Relaxed structures: Pbam Ca2SnO4(010) on Cm ScAl3N4(010) [wurtzite (11-20)]

3 cells of Ca2SnO4(010) on 1 of ScAl3N4(010), with [100] along [001]; the film is strained by +3.1% and −2.7% in the plane and −0.1% along its normal. The learned potential PET-MAD placed the film on the substrate, for up to three pairs of terminations. DFT then relaxed up to 6 Å on each side of the interface, with the rest of the substrate held and the rest of the film rigid, and the same atoms of each slab alone.

The interface (36 Al, 24 Ca, 48 N, 48 O, 12 Sc and 12 Sn atoms), relaxed in r2SCAN+rVV10:
180
Lattice="5.592 0 0 0.0003 10.1111 0 0 0 50.4" pbc="T T F"
Sc 2.716 4.989 6.565
N 4.553 9.406 6.646
N 4.642 4.471 6.849
N 2.858 1.934 6.931
N 2.779 6.927 6.926
Al 3.014 0.13 7.015
Al 4.407 7.66 7.05
Al 4.484 2.709 7.142
Sc 0.026 10.06 8.241
N 1.727 4.414 8.26
Al 5.574 5.096 8.338
N 0.006 2.033 8.437
Al 1.829 2.548 8.386
N 0.002 7.06 8.393
Al 1.869 7.601 8.382
N 2.005 9.515 8.379
Sc 2.772 5.04 9.917
N 4.581 9.48 9.918
Al 2.841 0.035 9.986
N 2.82 2.008 9.99
Al 4.686 2.615 10.027
N 4.776 4.523 9.983
N 2.784 7.117 10.005
Al 4.636 7.603 10.011
N 0.002 2.079 11.571
Al 1.863 2.544 11.571
N 1.758 4.414 11.571
Al 0.037 5.108 11.571
N 0.039 7.068 11.571
Al 1.907 7.681 11.571
N 1.998 9.583 11.571
Sc 0.002 10.11 11.571
Al 2.833 0.052 13.172
N 2.835 2.012 13.172
Al 4.702 2.625 13.172
N 4.794 4.527 13.172
Sc 2.797 5.054 13.172
N 2.798 7.134 13.172
Al 4.659 7.6 13.172
N 4.554 9.47 13.172
N 0.002 2.079 14.773
Al 1.863 2.544 14.773
N 1.758 4.414 14.773
Al 0.037 5.108 14.773
N 0.039 7.068 14.773
Al 1.907 7.681 14.773
N 1.998 9.583 14.773
Sc 0.002 10.11 14.773
Al 2.833 0.052 16.374
N 2.835 2.012 16.374
Al 4.702 2.625 16.374
N 4.794 4.527 16.374
Sc 2.797 5.054 16.374
N 2.798 7.134 16.374
Al 4.659 7.6 16.374
N 4.554 9.47 16.374
N 0.002 2.079 17.974
Al 1.863 2.544 17.974
N 1.758 4.414 17.974
Al 0.037 5.108 17.974
N 0.039 7.068 17.974
Al 1.907 7.681 17.974
N 1.998 9.583 17.974
Sc 0.002 10.11 17.974
N 2.823 7.108 19.517
Al 2.84 0.049 19.575
N 2.822 2.013 19.567
Al 4.689 2.621 19.552
N 4.783 4.526 19.585
Sc 2.784 5.033 19.615
Al 4.671 7.594 19.568
N 4.576 9.478 19.611
N 5.562 2.068 21.121
Al 1.825 2.531 21.145
N 0.083 7.033 21.13
Al 1.935 7.645 21.085
Al 0.026 5.079 21.208
N 1.994 9.556 21.177
N 1.768 4.401 21.273
Sc 0 10.101 21.252
N 2.906 7.056 22.576
Al 2.868 0.035 22.747
N 2.787 1.959 22.728
Al 4.64 2.565 22.734
N 4.751 4.483 22.835
Al 4.746 7.508 22.758
N 4.555 9.369 22.849
Sc 2.753 5.019 22.929
N 5.518 1.77 24.116
Al 1.994 7.66 24.059
Al 1.608 2.357 24.172
N 0.302 6.934 24.215
N 2.013 9.556 24.379
Al 5.561 5.095 24.465
Sc 5.503 9.947 24.53
N 1.666 4.202 24.566
O 3.107 7.073 25.321
O 2.251 1.964 25.919
O 4.581 4.597 25.946
Sn 2.656 0.026 26.279
Sn 2.716 3.957 26.273
O 4.629 10.005 26.359
Sn 2.004 7.014 26.867
O 1.334 8.816 27.23
O 1.404 5.22 27.31
Ca 4.88 1.831 27.918
O 3.304 3.522 28.182
Ca 4.916 5.244 28.19
O 3.107 0.375 28.317
Ca 4.869 8.763 28.263
O 3.318 7.022 28.377
O 0.429 0.344 29.396
O 0.476 3.584 29.397
O 0.524 7.015 29.397
Ca 2.151 1.982 29.579
Ca 2.132 5.272 29.582
Ca 2.106 8.781 29.576
O 4.056 5.325 30.805
O 4.053 8.706 30.801
O 4.014 1.973 30.877
Sn 5.314 0.275 31.269
Sn 5.314 3.646 31.269
Sn 5.314 7.016 31.269
O 0.996 1.959 31.741
O 0.996 5.329 31.741
O 0.996 8.699 31.741
Ca 2.919 1.975 33.027
Ca 2.919 5.345 33.027
Ca 2.919 8.715 33.027
O 4.545 0.286 33.134
O 4.545 3.656 33.134
O 4.545 7.027 33.134
O 1.749 0.287 34.24
O 1.749 3.658 34.24
O 1.749 7.028 34.24
Ca 0.123 1.975 34.347
Ca 0.123 5.345 34.347
Ca 0.123 8.715 34.347
O 3.792 1.959 35.633
O 3.793 5.33 35.633
O 3.793 8.7 35.633
Sn 2.518 0.277 36.104
Sn 2.518 3.647 36.104
Sn 2.518 7.017 36.104
O 1.245 1.965 36.576
O 1.245 5.335 36.576
O 1.246 8.706 36.576
Ca 4.915 1.948 37.862
Ca 4.915 5.319 37.862
Ca 4.915 8.689 37.862
O 3.286 0.267 37.969
O 3.286 3.637 37.969
O 3.287 7.008 37.969
O 0.491 0.267 39.074
O 0.491 3.637 39.074
O 0.491 7.008 39.074
Ca 2.119 1.95 39.181
Ca 2.119 5.321 39.181
Ca 2.119 8.691 39.181
O 4.044 1.951 40.461
O 4.044 5.321 40.461
O 4.044 8.691 40.461
Sn 5.318 0.266 40.935
Sn 5.318 3.636 40.935
Sn 5.318 7.006 40.935
O 0.995 1.951 41.374
O 0.995 5.321 41.374
O 0.995 8.691 41.374
Ca 2.935 1.95 42.679
Ca 2.935 5.32 42.679
Ca 2.935 8.691 42.679
O 4.583 0.265 42.823
O 4.583 3.635 42.823
O 4.583 7.005 42.823
O 1.788 0.266 43.832
Ca 0.359 1.951 43.831
O 1.789 3.636 43.832
Ca 0.36 5.321 43.831
O 1.789 7.007 43.832
Ca 0.36 8.692 43.831

The strained slab of Pbam Ca2SnO4(010) alone (24 Ca, 48 O and 12 Sn atoms), relaxed in r2SCAN+rVV10:
84
Lattice="5.592 0 0 0.0003 10.1111 0 0 0 32" pbc="T T F"
O 3.647 1.955 7.081
O 3.647 5.326 7.081
O 3.647 8.696 7.081
Sn 2.534 0.27 7.654
Sn 2.534 3.64 7.654
Sn 2.534 7.011 7.654
O 1.276 1.955 8.057
O 1.276 5.325 8.057
O 1.276 8.696 8.057
Ca 4.953 1.955 9.254
Ca 4.953 5.325 9.254
Ca 4.953 8.696 9.254
O 3.341 0.27 9.478
O 3.341 3.64 9.478
O 3.341 7.01 9.478
O 0.531 0.269 10.509
O 0.531 3.64 10.509
O 0.531 7.01 10.509
Ca 2.159 1.954 10.672
Ca 2.159 5.325 10.672
Ca 2.159 8.695 10.672
O 4.078 1.957 11.929
O 4.078 5.327 11.929
O 4.079 8.698 11.929
Sn 5.35 0.269 12.374
Sn 5.35 3.639 12.374
Sn 5.35 7.009 12.374
O 1.032 1.952 12.846
O 1.032 5.322 12.846
O 1.032 8.693 12.846
Ca 2.954 1.968 14.132
Ca 2.955 5.338 14.132
Ca 2.955 8.709 14.132
O 4.581 0.279 14.239
O 4.581 3.65 14.239
O 4.581 7.02 14.239
O 1.785 0.28 15.345
O 1.785 3.651 15.345
O 1.785 7.021 15.345
Ca 0.159 1.968 15.452
Ca 0.159 5.338 15.452
Ca 0.159 8.709 15.452
O 3.828 1.953 16.738
O 3.828 5.323 16.738
O 3.828 8.693 16.738
Sn 2.554 0.27 17.209
Sn 2.554 3.64 17.209
Sn 2.554 7.011 17.209
O 1.281 1.958 17.68
O 1.281 5.328 17.68
O 1.281 8.699 17.68
Ca 4.951 1.942 18.966
Ca 4.951 5.312 18.966
Ca 4.951 8.682 18.966
O 3.322 0.26 19.074
O 3.322 3.631 19.074
O 3.322 7.001 19.074
O 0.527 0.26 20.179
O 0.527 3.631 20.179
O 0.527 7.001 20.179
Ca 2.155 1.943 20.286
Ca 2.155 5.314 20.286
Ca 2.155 8.684 20.286
O 4.08 1.944 21.566
O 4.08 5.314 21.566
O 4.08 8.684 21.566
Sn 5.354 0.259 22.04
Sn 5.354 3.629 22.04
Sn 5.354 7 22.04
O 1.031 1.944 22.479
O 1.031 5.314 22.479
O 1.031 8.684 22.479
Ca 2.971 1.943 23.784
Ca 2.971 5.314 23.784
Ca 2.971 8.684 23.784
O 4.619 0.258 23.928
O 4.619 3.628 23.928
O 4.619 6.999 23.928
O 1.824 0.259 24.936
Ca 0.395 1.944 24.936
O 1.824 3.629 24.936
Ca 0.395 5.314 24.936
O 1.824 7 24.936
Ca 0.396 8.685 24.936

The interface (36 Al, 24 Ca, 48 N, 48 O, 12 Sc and 12 Sn atoms), relaxed in r2SCAN+rVV10:
180
Lattice="5.592 0 0 0.0003 10.1111 0 0 0 51.2" pbc="T T F"
Sc 2.716 4.989 6.766
N 4.553 9.406 6.847
N 4.642 4.471 7.049
N 2.858 1.934 7.132
N 2.779 6.927 7.127
Al 3.014 0.13 7.216
Al 4.484 2.709 7.343
Al 4.407 7.66 7.25
Sc 0.026 10.06 8.442
N 1.727 4.414 8.46
Al 5.574 5.096 8.539
N 0.006 2.033 8.637
Al 1.829 2.548 8.587
N 0.002 7.06 8.594
Al 1.869 7.601 8.582
N 2.005 9.515 8.58
Sc 2.772 5.04 10.118
N 4.581 9.48 10.118
Al 2.841 0.035 10.186
N 2.82 2.008 10.191
Al 4.686 2.615 10.228
N 4.776 4.523 10.183
N 2.784 7.117 10.206
Al 4.636 7.603 10.212
N 0.002 2.079 11.772
Al 1.863 2.544 11.772
N 1.758 4.414 11.772
Al 0.037 5.108 11.772
N 0.039 7.068 11.772
Al 1.907 7.681 11.772
N 1.998 9.583 11.772
Sc 0.002 10.11 11.772
Al 2.833 0.052 13.373
N 2.835 2.012 13.373
Al 4.702 2.625 13.373
N 4.794 4.527 13.373
Sc 2.797 5.054 13.373
N 2.798 7.134 13.373
Al 4.659 7.6 13.373
N 4.554 9.47 13.373
N 0.002 2.079 14.974
Al 1.863 2.544 14.974
N 1.758 4.414 14.974
Al 0.037 5.108 14.974
N 0.039 7.068 14.973
Al 1.907 7.681 14.974
N 1.998 9.583 14.973
Sc 0.002 10.11 14.974
Al 2.833 0.052 16.574
N 2.835 2.012 16.574
Al 4.702 2.625 16.574
N 4.794 4.527 16.574
Sc 2.797 5.054 16.574
N 2.798 7.134 16.574
Al 4.659 7.6 16.574
N 4.554 9.47 16.574
N 0.002 2.079 18.175
Al 1.863 2.544 18.175
N 1.758 4.414 18.175
Al 0.037 5.108 18.175
N 0.039 7.068 18.175
Al 1.907 7.681 18.175
N 1.998 9.583 18.175
Sc 0.002 10.11 18.175
N 2.837 2.006 19.737
Al 4.694 2.618 19.733
N 2.803 7.111 19.748
Al 2.839 0.039 19.791
N 4.787 4.529 19.782
Sc 2.79 5.032 19.808
Al 4.658 7.614 19.766
N 4.582 9.489 19.836
N 5.589 2.046 21.258
Al 1.838 2.513 21.275
N 0.012 7.062 21.344
Al 1.874 7.658 21.291
Al 0.032 5.09 21.41
N 1.983 9.553 21.389
N 1.776 4.391 21.459
Sc 5.569 10.095 21.54
N 2.841 1.941 22.857
Al 4.667 2.556 22.852
N 2.756 7.09 22.918
N 4.796 4.435 23.002
Al 4.594 7.573 22.968
Al 2.799 10.103 23.046
Sc 2.828 5.024 23.093
N 4.531 9.423 23.196
Al 1.617 2.617 24.063
Al 1.508 7.787 24.097
N 0.069 1.839 24.176
N 0.021 6.836 24.335
Al 0.138 5.022 24.615
N 1.852 9.488 24.595
N 1.879 4.278 24.768
Sc 5.454 0.028 24.979
O 4.858 4.825 26.212
Ca 3.54 6.657 26.298
O 4.646 8.574 26.435
O 4.395 1.392 26.556
Ca 3.218 3.302 26.589
Ca 2.921 9.906 26.727
O 1.38 6.667 27.664
O 1.272 3.164 27.817
O 1.116 10.059 27.877
Sn 0.121 4.931 28.112
Sn 5.544 8.323 28.216
Sn 5.433 1.571 28.284
O 4.36 6.558 28.504
O 4.307 3.362 28.682
O 4.233 9.939 28.885
Ca 2.429 6.624 29.884
Ca 2.359 3.251 29.995
O 0.787 4.972 30.021
O 0.679 1.594 30.126
O 0.744 8.254 30.065
Ca 2.301 10 30.084
O 3.524 1.586 31.184
O 3.546 4.952 31.18
O 3.536 8.277 31.184
Ca 5.163 3.281 31.289
Ca 5.199 6.609 31.299
Ca 5.123 9.982 31.278
O 1.491 3.256 32.568
O 1.491 6.626 32.568
O 1.491 9.996 32.568
Sn 2.764 1.567 33.04
Sn 2.764 4.938 33.04
Sn 2.764 8.308 33.04
O 4.038 3.251 33.512
O 4.038 6.621 33.512
O 4.038 9.992 33.512
Ca 0.368 3.267 34.798
Ca 0.368 6.637 34.798
Ca 0.369 10.008 34.798
O 1.995 1.578 34.905
O 1.995 4.949 34.905
O 1.995 8.319 34.905
O 4.791 1.579 36.011
O 4.791 4.95 36.011
O 4.791 8.32 36.011
Ca 3.165 3.267 36.118
Ca 3.165 6.637 36.118
Ca 3.165 10.008 36.118
O 1.242 3.252 37.404
O 1.242 6.622 37.404
O 1.242 9.992 37.404
Sn 5.56 1.569 37.875
Sn 5.56 4.939 37.875
Sn 5.56 8.31 37.875
O 4.287 3.257 38.346
O 4.287 6.627 38.346
O 4.287 9.998 38.346
Ca 2.365 3.241 39.633
Ca 2.365 6.611 39.633
Ca 2.365 9.981 39.633
O 0.744 1.562 39.726
O 0.744 4.933 39.726
O 0.744 8.303 39.726
O 3.544 1.56 40.846
O 3.544 4.931 40.846
O 3.544 8.301 40.846
Ca 5.156 3.248 40.905
Ca 5.156 6.619 40.905
Ca 5.156 9.989 40.905
O 1.52 3.245 42.153
O 1.521 6.615 42.153
O 1.521 9.986 42.153
Sn 2.776 1.561 42.717
Sn 2.776 4.931 42.717
Sn 2.776 8.301 42.717
O 4.077 3.246 43.143
O 4.077 6.617 43.143
O 4.077 9.987 43.143
Ca 0.456 3.244 44.245
Ca 0.456 6.615 44.245
Ca 0.456 9.985 44.245
O 1.767 1.559 44.458
O 1.768 4.929 44.458
O 1.768 8.3 44.458

The strained slab of Pbam Ca2SnO4(010) alone (24 Ca, 48 O and 12 Sn atoms), relaxed in r2SCAN+rVV10:
84
Lattice="5.592 0 0 0.0003 10.1111 0 0 0 32" pbc="T T F"
O 4.567 1.564 6.993
O 4.568 4.934 6.992
O 4.568 8.305 6.992
Ca 3.256 3.249 7.217
Ca 3.256 6.619 7.216
Ca 3.256 9.99 7.217
O 1.278 3.249 8.306
O 1.278 6.619 8.306
O 1.278 9.99 8.307
Sn 5.573 1.564 8.733
Sn 5.574 4.934 8.733
Sn 5.574 8.304 8.733
O 4.315 3.249 9.299
O 4.316 6.619 9.299
O 4.316 9.989 9.299
O 0.751 1.564 10.603
Ca 2.364 3.249 10.557
O 0.751 4.934 10.603
Ca 2.364 6.619 10.557
O 0.751 8.305 10.603
Ca 2.364 9.99 10.557
O 3.543 1.563 11.733
O 3.543 4.934 11.733
O 3.543 8.304 11.733
Ca 5.165 3.248 11.817
Ca 5.165 6.619 11.817
Ca 5.165 9.989 11.817
O 1.494 3.251 13.113
O 1.494 6.621 13.113
O 1.494 9.991 13.113
Sn 2.767 1.562 13.584
Sn 2.767 4.933 13.584
Sn 2.767 8.303 13.584
O 4.041 3.246 14.057
O 4.041 6.616 14.057
O 4.041 9.986 14.057
Ca 0.371 3.262 15.342
Ca 0.371 6.632 15.342
Ca 0.372 10.002 15.342
O 1.998 1.573 15.449
O 1.998 4.944 15.449
O 1.998 8.314 15.449
O 4.794 1.574 16.555
O 4.794 4.945 16.555
O 4.794 8.315 16.555
Ca 3.168 3.262 16.662
Ca 3.168 6.632 16.662
Ca 3.168 10.002 16.662
O 1.245 3.247 17.949
O 1.245 6.617 17.949
O 1.245 9.987 17.949
Sn 5.563 1.564 18.42
Sn 5.563 4.934 18.42
Sn 5.563 8.305 18.42
O 4.29 3.252 18.891
O 4.29 6.622 18.891
O 4.29 9.993 18.891
Ca 2.368 3.235 20.177
Ca 2.368 6.606 20.177
Ca 2.368 9.976 20.177
O 0.747 1.557 20.27
O 0.747 4.928 20.27
O 0.747 8.298 20.27
O 3.547 1.555 21.391
Ca 5.159 3.243 21.449
O 3.547 4.926 21.391
Ca 5.159 6.614 21.449
O 3.547 8.296 21.391
Ca 5.159 9.984 21.449
O 1.524 3.24 22.698
O 1.524 6.61 22.698
O 1.524 9.98 22.698
Sn 2.779 1.556 23.262
Sn 2.779 4.926 23.262
Sn 2.779 8.296 23.262
O 4.08 3.241 23.687
O 4.08 6.612 23.687
O 4.08 9.982 23.687
Ca 0.459 3.239 24.79
Ca 0.459 6.609 24.79
Ca 0.459 9.98 24.79
O 1.77 1.554 25.003
O 1.77 4.924 25.003
O 1.771 8.294 25.003

The interface (36 Al, 24 Ca, 48 N, 48 O, 12 Sc and 12 Sn atoms), relaxed in r2SCAN+rVV10:
180
Lattice="5.592 0 0 0.0003 10.1111 0 0 0 51.2" pbc="T T F"
Sc 2.716 4.989 6.7
N 4.553 9.406 6.781
N 4.642 4.471 6.984
N 2.858 1.934 7.066
N 2.779 6.927 7.061
Al 3.014 0.13 7.15
Al 4.407 7.66 7.185
Al 4.484 2.709 7.277
N 1.727 4.414 8.394
Sc 0.026 10.06 8.376
Al 1.829 2.548 8.521
Al 5.574 5.096 8.473
N 0.002 7.06 8.528
Al 1.869 7.601 8.516
N 2.005 9.515 8.514
N 0.006 2.033 8.572
Al 2.841 0.035 10.12
N 2.82 2.008 10.125
N 4.776 4.523 10.117
Sc 2.772 5.04 10.052
N 2.784 7.117 10.14
Al 4.636 7.603 10.146
N 4.581 9.48 10.053
Al 4.686 2.615 10.162
N 0.002 2.079 11.706
Al 1.863 2.544 11.706
N 1.758 4.414 11.706
Al 0.037 5.108 11.706
N 0.039 7.068 11.706
Al 1.907 7.681 11.706
N 1.998 9.583 11.706
Sc 0.002 10.11 11.706
Al 2.833 0.052 13.307
N 2.835 2.012 13.307
Al 4.702 2.625 13.307
N 4.794 4.527 13.307
Sc 2.797 5.054 13.307
N 2.798 7.134 13.307
Al 4.659 7.6 13.307
N 4.554 9.47 13.307
N 0.002 2.079 14.908
Al 1.863 2.544 14.908
N 1.758 4.414 14.908
Al 0.037 5.108 14.908
N 0.039 7.068 14.908
Al 1.907 7.681 14.908
N 1.998 9.583 14.908
Sc 0.002 10.11 14.908
Al 2.833 0.052 16.508
N 2.835 2.012 16.508
Al 4.702 2.625 16.508
N 4.794 4.527 16.508
Sc 2.797 5.054 16.508
N 2.798 7.134 16.508
Al 4.659 7.6 16.508
N 4.554 9.47 16.508
N 0.002 2.079 18.109
Al 1.863 2.544 18.109
N 1.758 4.414 18.109
Al 0.037 5.108 18.109
N 0.039 7.068 18.109
Al 1.907 7.681 18.109
N 1.998 9.583 18.109
Sc 0.002 10.11 18.109
Al 2.841 0.041 19.718
N 2.819 2.009 19.7
Al 4.685 2.626 19.683
N 4.777 4.526 19.721
N 2.823 7.107 19.651
Al 4.67 7.603 19.684
N 4.58 9.484 19.747
Sc 2.782 5.03 19.755
N 0.058 7.018 21.231
Al 1.903 7.642 21.179
N 5.552 2.103 21.258
Al 1.821 2.54 21.253
N 1.99 9.547 21.317
Sc 5.591 0.028 21.402
N 1.766 4.401 21.41
Al 0.014 5.058 21.365
N 2.858 7.012 22.741
Al 4.669 7.559 22.793
Al 2.845 0.043 22.939
N 2.771 1.998 22.88
Al 4.628 2.557 22.898
N 4.537 9.393 22.944
N 4.768 4.482 23.035
Sc 2.758 4.967 23.102
Al 1.74 7.807 23.914
Al 1.468 2.588 24.123
N 5.566 1.658 24.2
N 0.15 7.102 24.258
N 2.062 9.467 24.526
Al 0.034 5.28 24.652
Sc 5.555 9.801 24.71
N 1.656 4.282 24.758
O 4.761 5.469 26.233
O 4.796 9.194 26.536
Ca 3.096 0.634 26.556
Ca 3.122 3.969 26.627
Ca 3.344 7.429 26.564
O 4.546 2.283 26.97
O 1.931 5.774 27.637
O 1.825 2.284 27.703
Ca 0.226 3.947 27.734
O 1.931 9.047 27.689
Ca 0.353 7.417 27.761
Ca 0.178 0.691 27.941
O 3.966 7.374 29.002
O 3.914 4.082 29.095
O 3.896 0.592 29.188
Sn 2.673 2.33 29.526
Sn 2.643 5.704 29.537
Sn 2.643 9.07 29.574
O 1.375 4.025 29.984
O 1.385 7.387 29.999
O 1.372 0.635 30.064
Ca 5.038 0.639 31.336
Ca 5.052 4.025 31.275
Ca 5.053 7.378 31.285
O 3.423 2.349 31.396
O 3.416 5.722 31.401
O 3.422 9.031 31.428
O 0.626 2.331 32.499
O 0.626 5.701 32.499
O 0.626 9.071 32.499
Ca 2.252 0.648 32.606
Ca 2.252 4.018 32.606
Ca 2.252 7.388 32.606
O 4.174 0.632 33.892
O 4.175 4.003 33.892
O 4.175 7.373 33.892
Sn 5.448 2.32 34.364
Sn 5.449 5.691 34.364
Sn 5.449 9.061 34.364
O 1.13 0.638 34.835
O 1.13 4.008 34.835
O 1.13 7.379 34.835
Ca 3.052 0.621 36.121
Ca 3.052 3.992 36.121
Ca 3.052 7.362 36.121
O 4.68 2.31 36.229
O 4.68 5.681 36.229
O 4.681 9.051 36.229
O 1.884 2.311 37.334
O 1.884 5.681 37.334
O 1.884 9.051 37.334
Ca 0.255 0.623 37.44
Ca 0.256 3.994 37.44
Ca 0.256 7.364 37.44
O 3.925 0.636 38.726
O 3.925 4.007 38.726
O 3.926 7.377 38.726
Sn 2.653 2.319 39.198
Sn 2.653 5.689 39.198
Sn 2.653 9.06 39.198
O 1.38 0.631 39.64
O 1.38 4.001 39.64
O 1.38 7.371 39.64
Ca 5.051 0.634 40.895
Ca 5.052 4.004 40.895
Ca 5.052 7.375 40.895
O 3.425 2.319 41.063
O 3.425 5.689 41.063
O 3.425 9.059 41.063
O 0.644 2.318 42.091
O 0.645 5.689 42.091
O 0.645 9.059 42.091
Ca 2.253 0.633 42.32
Ca 2.253 4.003 42.32
Ca 2.253 7.374 42.32
O 4.162 0.634 43.529
O 4.162 4.005 43.529
O 4.162 7.375 43.529
Sn 5.426 2.321 43.916
Sn 5.426 5.691 43.916
Sn 5.426 9.062 43.916
O 0.944 0.635 44.509
O 0.944 4.005 44.509
O 0.945 7.376 44.509

The strained slab of Pbam Ca2SnO4(010) alone (24 Ca, 48 O and 12 Sn atoms), relaxed in r2SCAN+rVV10:
84
Lattice="5.592 0 0 0.0003 10.1111 0 0 0 32" pbc="T T F"
Ca 3.291 0.643 7.085
O 4.72 2.328 7.074
Ca 3.291 4.014 7.085
O 4.72 5.699 7.074
Ca 3.291 7.384 7.085
O 4.721 9.069 7.074
O 1.921 2.328 8.075
O 1.921 5.699 8.075
O 1.921 9.069 8.075
Ca 0.271 0.643 8.224
Ca 0.271 4.013 8.224
Ca 0.271 7.384 8.224
O 3.918 0.643 9.518
O 3.918 4.013 9.518
O 3.918 7.384 9.518
Sn 2.65 2.328 9.967
Sn 2.65 5.699 9.967
Sn 2.65 9.069 9.967
O 1.375 0.643 10.431
O 1.375 4.013 10.432
O 1.376 7.384 10.431
Ca 5.043 0.642 11.721
Ca 5.043 4.013 11.721
Ca 5.044 7.383 11.721
O 3.416 2.328 11.829
O 3.416 5.699 11.829
O 3.416 9.069 11.829
O 0.621 2.33 12.919
O 0.621 5.7 12.919
O 0.621 9.07 12.919
Ca 2.247 0.647 13.026
Ca 2.247 4.017 13.026
Ca 2.247 7.387 13.026
O 4.169 0.631 14.313
O 4.17 4.002 14.313
O 4.17 7.372 14.313
Sn 5.443 2.319 14.784
Sn 5.444 5.69 14.784
Sn 5.444 9.06 14.784
O 1.125 0.637 15.255
O 1.125 4.007 15.255
O 1.125 7.378 15.255
Ca 3.047 0.62 16.541
Ca 3.047 3.991 16.541
Ca 3.047 7.361 16.541
O 4.675 2.309 16.649
O 4.676 5.68 16.649
O 4.676 9.05 16.649
O 1.879 2.309 17.754
O 1.879 5.68 17.754
O 1.879 9.05 17.754
Ca 0.25 0.622 17.86
Ca 0.251 3.993 17.86
Ca 0.251 7.363 17.86
O 3.92 0.635 19.146
O 3.921 4.006 19.146
O 3.921 7.376 19.146
Sn 2.648 2.318 19.618
Sn 2.648 5.688 19.618
Sn 2.648 9.059 19.618
O 1.375 0.63 20.061
O 1.375 4 20.061
O 1.375 7.37 20.061
Ca 5.046 0.633 21.315
Ca 5.047 4.003 21.315
Ca 5.047 7.373 21.315
O 3.42 2.318 21.483
O 3.42 5.688 21.483
O 3.42 9.059 21.483
O 0.639 2.317 22.511
O 0.64 5.688 22.511
O 0.64 9.058 22.511
Ca 2.248 0.632 22.741
Ca 2.248 4.003 22.741
Ca 2.248 7.373 22.741
O 4.157 0.633 23.949
O 4.157 4.004 23.949
O 4.157 7.374 23.949
Sn 5.421 2.32 24.336
Sn 5.421 5.69 24.336
Sn 5.421 9.061 24.336
O 0.939 0.634 24.929
O 0.939 4.004 24.929
O 0.94 7.375 24.929
